Relaxed structures from a DFT study of these cases:
- Ag on Al's site in RuAl (Pm-3m)
- dissolved Ag in RuAl (Pm-3m)
- Ag on Ru's site in RuAl (Pm-3m)
- Ag migration by the vacancy mechanism in RuAl (Pm-3m)

They can include metastable forms and reference structures, such as a clean host or a free molecule. Learned potentials proposed many of the starting structures, and made any amorphous part.

The perfect supercell (54 Al and 54 Ru atoms), relaxed in r2SCAN:
108
Lattice="8.9502 0 8.9502 0 8.9502 8.9502 -8.9502 0 8.9502" pbc="T T T"
Al -1.497 1.491 4.475
Al 1.486 1.491 4.475
Ru -2.99 -0.001 5.967
Ru 2.977 -0.001 5.967
Ru 5.961 -0.001 5.967
Ru -0.006 2.983 5.967
Ru 2.978 2.982 5.967
Al -4.481 1.492 7.459
Al -1.498 1.49 7.459
Al 1.486 1.491 7.458
Al 4.47 1.491 7.459
Al -1.498 4.474 7.459
Al 1.486 4.474 7.459
Ru -5.972 -0.001 8.951
Ru -2.99 -0.001 8.951
Ru -0.006 -0.001 8.95
Ru 2.978 0 8.951
Ru 5.961 -0.001 8.951
Ru -2.989 2.982 8.951
Ru -0.006 2.982 8.95
Ru 2.978 2.982 8.951
Ru 5.961 2.982 8.951
Ru -0.006 5.966 8.95
Ru 2.978 5.966 8.95
Al -7.465 1.491 10.442
Al -4.481 1.491 10.443
Al -1.497 1.49 10.442
Al 1.486 1.491 10.443
Al 4.469 1.491 10.443
Al 7.453 1.49 10.442
Al -4.481 4.474 10.443
Al -1.497 4.474 10.442
Al 1.486 4.474 10.442
Al 4.469 4.474 10.443
Al -1.498 7.457 10.442
Al 1.486 7.457 10.442
Ru -5.973 2.983 11.934
Ru -2.989 2.983 11.934
Ru -0.006 2.983 11.934
Ru 2.977 2.983 11.934
Ru 5.962 2.983 11.934
Ru 8.944 2.983 11.934
Ru -2.989 5.966 11.934
Ru -0.006 5.966 11.934
Ru 2.977 5.966 11.934
Ru 5.961 5.966 11.934
Ru -0.006 8.949 11.934
Ru 2.977 8.949 11.934
Al -4.481 1.49 13.425
Al -1.497 1.491 13.425
Al 1.486 1.491 13.426
Al 4.469 1.491 13.425
Al -7.465 4.474 13.426
Al -4.481 4.474 13.425
Al -1.497 4.474 13.426
Al 1.485 4.475 13.426
Al 4.469 4.474 13.425
Al 7.453 4.475 13.425
Al -4.481 7.457 13.426
Al -1.498 7.458 13.426
Al 1.486 7.457 13.426
Al 4.469 7.458 13.426
Ru 2.978 -0.001 14.917
Ru -2.989 2.982 14.917
Ru -0.006 2.983 14.918
Ru 2.977 2.983 14.917
Ru 5.961 2.982 14.917
Ru -5.973 5.966 14.918
Ru -2.989 5.966 14.917
Ru -0.006 5.966 14.918
Ru 2.978 5.966 14.918
Ru 5.961 5.966 14.917
Ru 8.944 5.966 14.918
Ru -0.006 8.949 14.917
Al -1.497 1.491 16.409
Al 1.486 1.49 16.409
Al -4.481 4.474 16.409
Al -1.498 4.474 16.409
Al 1.486 4.474 16.409
Al 4.47 4.473 16.409
Al -7.464 7.458 16.409
Al -4.481 7.458 16.409
Al -1.498 7.458 16.409
Al 1.486 7.458 16.409
Al 4.47 7.458 16.409
Al 7.452 7.457 16.409
Ru -0.006 2.982 17.901
Ru 2.977 2.982 17.901
Ru -2.989 5.966 17.901
Ru -0.006 5.966 17.9
Ru 2.978 5.966 17.9
Ru 5.961 5.966 17.901
Ru 8.944 8.949 17.901
Al -1.497 4.474 19.392
Al 1.486 4.474 19.392
Al -4.481 7.457 19.393
Al -1.497 7.458 19.392
Al 1.486 7.457 19.392
Al 4.469 7.457 19.392
Ru -0.006 5.966 20.884
Ru 2.977 5.966 20.884
Ru -2.989 8.949 20.884
Ru -0.006 8.949 20.884
Ru 2.977 8.949 20.884
Ru 5.961 8.949 20.884
Al -1.497 7.457 22.376
Al 1.486 7.457 22.376
Ru -0.006 8.949 23.868
